Relaxed point defects in LiKS (P4/nmm)

Each is one defect in a periodic cell, named by the atoms that it adds and removes. Nearby atoms may have rearranged, and its site needn't be the most stable one. Unless it was free, the lattice is the bulk crystal's, which may come from another functional.

One S vacancy (K38Li38S37, charge +2), relaxed in r2SCAN:
113
Lattice="-8.6197 8.6197 -6.9503 0 -12.9296 -6.9503 -4.3099 -4.3099 13.9005" pbc="T T T"
K -7.543 1.096 -9.284
K -7.544 -3.226 -9.097
S -9.693 -5.382 -8.266
S -5.382 -5.388 -8.271
Li -1.433 -11.855 -7.171
Li -3.271 -9.674 -6.932
Li -5.395 -7.539 -6.948
Li -7.542 -5.416 -6.929
Li -3.237 -5.378 -6.949
Li -9.729 -3.226 -6.928
Li -5.358 -3.228 -6.928
Li -7.546 -1.042 -6.926
Li -7.55 3.235 -6.945
S -7.542 -7.55 -5.658
S -3.244 -7.537 -5.651
S -7.55 -3.233 -5.668
S -7.544 1.101 -5.655
S -3.225 -3.231 -5.644
S -7.546 5.437 -5.609
K -5.395 -9.708 -4.577
K -9.697 -5.387 -4.589
K -5.383 -5.368 -4.586
K -9.691 -1.052 -4.586
K -5.402 -1.084 -4.59
K -9.712 3.212 -4.55
K -5.399 3.221 -4.576
K -1.193 -9.582 -4.535
K -11.853 -7.542 -2.465
K -7.45 -7.538 -2.478
K -3.326 1.071 -2.479
K -7.54 -3.228 -2.38
K -3.236 -3.233 -2.374
K -7.548 1.076 -2.368
K -3.256 -11.853 -2.332
K -3.25 -7.519 -2.341
K -7.544 5.362 -2.33
S -5.409 -9.682 -1.288
S -1.081 -9.686 -1.316
S -5.406 -5.388 -1.295
S -1.081 -5.368 -1.292
S -9.696 -1.102 -1.288
S -5.371 -1.075 -1.296
S -9.69 3.222 -1.285
S -5.361 3.22 -1.291
S -9.742 -9.652 -1.23
S -9.741 -5.431 -1.233
S -1.035 -1.035 -1.234
Li -9.341 -7.541 -0.221
Li -11.849 -5.031 -0.218
Li -3.235 -14.015 -0.003
Li -5.384 -11.857 0.004
Li -7.503 -9.729 0.015
Li -3.237 -9.69 0.007
Li -5.388 -7.536 0.006
Li -1.085 -7.531 0.007
Li -7.5 -5.356 0.016
Li -3.244 -5.393 0.011
Li -1.111 -3.275 0.016
Li -9.662 -3.194 0.014
Li -5.388 -3.233 0.001
Li -11.849 -1.071 0.004
Li -7.529 -1.064 0.002
Li -3.274 -1.108 0.015
Li -9.693 1.073 0.001
Li -5.394 1.072 0
Li -7.539 3.22 0.005
Li -9.703 5.38 -0.003
S -7.533 -11.861 1.314
S -3.238 -11.85 1.295
S -7.592 -7.54 1.341
S -3.248 -7.54 1.293
S -11.848 -3.279 1.344
S -7.529 -3.223 1.297
S -3.243 -3.242 1.296
S -11.847 1.061 1.301
S -7.53 1.075 1.308
S -3.183 1.074 1.34
K -5.378 -14.019 2.353
K -9.586 -9.809 2.409
K -5.375 -9.684 2.376
K -5.374 -5.385 2.405
K -9.573 -5.271 2.415
K -1.197 -1.199 2.417
K -9.666 -1.072 2.374
K -5.396 -1.082 2.397
K -9.692 3.223 2.35
K -3.224 -11.756 4.475
K -11.856 0.984 4.475
K -7.523 -11.872 4.607
K -7.517 -7.535 4.618
K -3.231 -7.541 4.587
K -3.25 -3.258 4.615
K -7.52 -3.218 4.612
K -7.536 1.073 4.58
S -9.706 -5.385 5.634
S -5.339 -14.054 5.721
S -5.38 -9.724 5.662
S -5.39 -5.397 5.668
S -9.707 -1.055 5.662
S -5.391 -1.069 5.662
Li -11.854 2.875 6.729
Li -5.412 -11.814 6.971
Li -5.38 -7.546 6.958
Li -7.542 -5.384 6.954
Li -3.23 -5.395 6.951
Li -9.693 -3.228 6.956
Li -5.383 -3.236 6.952
Li -7.536 -1.084 6.954
Li -9.666 1.039 6.965
S -7.543 -3.229 8.245
S -3.228 -3.236 8.253
K -5.408 -9.69 9.323
K -5.391 -5.392 9.301

One S vacancy (K38Li38S37), relaxed in r2SCAN:
113
Lattice="-8.6197 8.6197 -6.9503 0 -12.9296 -6.9503 -4.3099 -4.3099 13.9005" pbc="T T T"
K -7.544 -3.231 -9.264
K -7.541 1.063 -9.326
S -9.704 -5.393 -8.23
S -5.382 -5.392 -8.23
Li -1.127 -11.852 -6.979
Li -3.239 -9.696 -6.952
Li -7.542 3.227 -6.957
Li -5.388 -7.543 -6.947
Li -7.543 -5.394 -6.939
Li -3.232 -5.387 -6.947
Li -9.704 -3.233 -6.939
Li -5.38 -3.232 -6.94
Li -7.542 -1.071 -6.939
S -3.23 -7.546 -5.65
S -7.542 5.378 -5.662
S -7.543 -7.549 -5.646
S -7.542 -3.234 -5.646
S -3.226 -3.232 -5.644
S -7.541 1.083 -5.647
K -5.389 -9.701 -4.583
K -1.095 -9.68 -4.571
K -9.701 -5.391 -4.584
K -5.385 -5.389 -4.584
K -9.697 -1.075 -4.584
K -5.387 -1.079 -4.583
K -9.697 3.232 -4.58
K -5.387 3.234 -4.582
K -3.217 -11.853 -2.376
K -11.853 -7.541 -2.39
K -7.532 -7.544 -2.38
K -3.233 -7.541 -2.368
K -7.542 -3.23 -2.373
K -3.234 -3.234 -2.372
K -7.544 1.08 -2.374
K -3.243 1.078 -2.383
K -7.544 5.402 -2.374
S -9.701 -9.694 -1.295
S -5.384 -9.699 -1.305
S -1.083 -9.69 -1.277
S -9.703 -5.392 -1.296
S -5.387 -5.387 -1.305
S -1.078 -5.389 -1.304
S -9.698 -1.076 -1.305
S -5.388 -1.078 -1.305
S -1.073 -1.072 -1.296
S -9.698 3.234 -1.302
S -5.39 3.236 -1.306
Li -3.235 -14.01 0.002
Li -5.385 -11.854 -0.005
Li -7.536 -9.701 -0.004
Li -3.234 -9.696 0.004
Li -9.648 -7.543 -0.03
Li -5.383 -7.543 -0.005
Li -1.078 -7.539 0.004
Li -7.537 -5.386 -0.003
Li -3.233 -5.387 -0.002
Li -11.853 -5.339 -0.029
Li -9.696 -3.227 -0.003
Li -5.387 -3.232 -0.004
Li -1.079 -3.237 -0.003
Li -7.542 -1.077 -0.005
Li -3.238 -1.08 -0.003
Li -9.698 1.079 -0.004
Li -5.393 1.079 -0.008
Li -7.544 3.234 -0.005
Li -9.699 5.385 0.003
S -7.54 -11.854 1.293
S -3.238 -11.853 1.304
S -7.532 -7.542 1.288
S -3.235 -7.537 1.302
S -11.852 -3.223 1.289
S -7.541 -3.233 1.293
S -3.232 -3.233 1.294
S -11.853 1.078 1.295
S -7.544 1.076 1.292
S -3.242 1.076 1.287
K -5.388 -14.007 2.367
K -9.679 -9.714 2.379
K -5.388 -9.698 2.368
K -9.681 -5.372 2.378
K -5.385 -5.386 2.368
K -9.697 -1.077 2.364
K -5.391 -1.078 2.365
K -1.093 -1.095 2.376
K -9.7 3.229 2.368
K -7.543 -11.852 4.58
K -3.233 -11.84 4.569
K -7.556 -7.54 4.574
K -3.234 -7.54 4.577
K -7.54 -3.231 4.579
K -3.233 -3.234 4.58
K -11.853 1.067 4.568
K -7.538 1.075 4.575
S -5.392 -9.695 5.645
S -5.39 -5.388 5.647
S -9.696 -1.08 5.643
S -5.385 -1.078 5.646
S -5.384 -14.012 5.657
S -9.69 -5.381 5.671
Li -5.39 -11.846 6.948
Li -3.234 -9.692 6.944
Li -5.389 -7.541 6.946
Li -3.234 -5.388 6.947
Li -5.387 -3.233 6.947
Li -7.54 -1.079 6.946
Li -9.694 1.071 6.946
Li -11.851 3.184 6.921
Li -7.539 -5.386 6.956
Li -9.694 -3.23 6.953
S -3.236 -3.237 8.247
S -7.538 -3.228 8.252
K -5.388 -9.697 9.319
K -5.385 -5.387 9.32

One S vacancy (K38Li38S37, charge +1, atomic moments summing to 0.3 μB), relaxed in r2SCAN:
113
Lattice="-8.6197 8.6197 -6.9503 0 -12.9296 -6.9503 -4.3099 -4.3099 13.9005" pbc="T T T"
K -7.539 1.079 -9.308
K -7.543 -3.232 -9.209
S -9.699 -5.389 -8.252
S -5.386 -5.387 -8.251
Li -1.279 -11.851 -7.071
Li -5.39 -7.539 -6.951
Li -3.234 -5.383 -6.952
Li -7.543 3.226 -6.954
Li -3.256 -9.683 -6.946
Li -7.544 -5.398 -6.937
Li -9.71 -3.232 -6.937
Li -5.375 -3.23 -6.938
Li -7.543 -1.063 -6.937
S -7.541 -7.543 -5.655
S -3.234 -7.542 -5.653
S -7.544 -3.233 -5.656
S -7.543 1.085 -5.651
S -3.231 -3.232 -5.649
S -7.543 5.4 -5.643
K -5.389 -9.703 -4.583
K -1.127 -9.649 -4.559
K -9.698 -5.388 -4.586
K -5.379 -5.381 -4.585
K -9.692 -1.066 -4.586
K -5.395 -1.082 -4.586
K -9.703 3.223 -4.572
K -5.392 3.232 -4.583
K -3.236 -11.853 -2.359
K -11.852 -7.543 -2.439
K -7.491 -7.545 -2.429
K -3.236 -7.535 -2.36
K -7.539 -3.224 -2.377
K -3.236 -3.235 -2.372
K -7.549 1.082 -2.372
K -3.284 1.077 -2.43
K -7.544 5.382 -2.358
S -9.722 -9.673 -1.265
S -5.397 -9.696 -1.3
S -1.08 -9.695 -1.299
S -9.724 -5.414 -1.265
S -5.398 -5.388 -1.302
S -1.078 -5.377 -1.301
S -9.699 -1.086 -1.3
S -5.379 -1.075 -1.303
S -1.051 -1.05 -1.266
S -9.698 3.23 -1.298
S -5.379 3.231 -1.301
Li -9.495 -7.544 -0.121
Li -11.853 -5.185 -0.119
Li -3.234 -14.01 -0.004
Li -5.384 -11.858 -0.002
Li -7.519 -9.714 0.003
Li -3.234 -9.696 0.001
Li -5.382 -7.542 -0.004
Li -1.08 -7.538 0.001
Li -7.52 -5.374 0.003
Li -3.237 -5.391 -0.001
Li -1.092 -3.255 0.004
Li -9.682 -3.209 0.002
Li -5.387 -3.232 -0.004
Li -7.537 -1.073 -0.005
Li -3.255 -1.092 0.003
Li -9.696 1.077 -0.003
Li -5.394 1.078 -0.007
Li -7.544 3.231 -0.002
Li -9.699 5.383 -0.003
S -7.541 -11.854 1.3
S -3.233 -11.852 1.296
S -7.555 -7.542 1.306
S -3.237 -7.54 1.295
S -11.852 -3.247 1.309
S -7.539 -3.234 1.294
S -3.234 -3.234 1.295
S -11.852 1.07 1.294
S -7.536 1.076 1.295
S -3.218 1.077 1.306
K -5.39 -14.007 2.358
K -9.648 -9.747 2.389
K -5.386 -9.692 2.368
K -5.376 -5.384 2.377
K -9.647 -5.339 2.39
K -9.685 -1.078 2.364
K -5.395 -1.084 2.373
K -1.128 -1.13 2.389
K -9.696 3.227 2.357
K -3.232 -11.798 4.523
K -11.851 1.025 4.52
K -7.538 -11.857 4.587
K -7.535 -7.539 4.593
K -3.235 -7.536 4.581
K -7.533 -3.226 4.589
K -3.24 -3.241 4.59
K -7.534 1.072 4.575
S -9.697 -1.068 5.648
S -5.362 -14.032 5.686
S -5.385 -9.706 5.65
S -9.696 -5.385 5.65
S -5.388 -5.389 5.653
S -5.387 -1.078 5.651
Li -11.851 3.029 6.83
Li -3.232 -9.691 6.946
Li -5.388 -7.541 6.949
Li -3.233 -5.391 6.947
Li -9.696 -3.23 6.95
Li -5.387 -3.235 6.947
Li -7.537 -1.082 6.947
Li -5.401 -11.828 6.955
Li -7.54 -5.387 6.951
Li -9.681 1.054 6.953
S -7.544 -3.232 8.243
S -3.232 -3.233 8.24
K -5.398 -9.698 9.318
K -5.388 -5.389 9.308
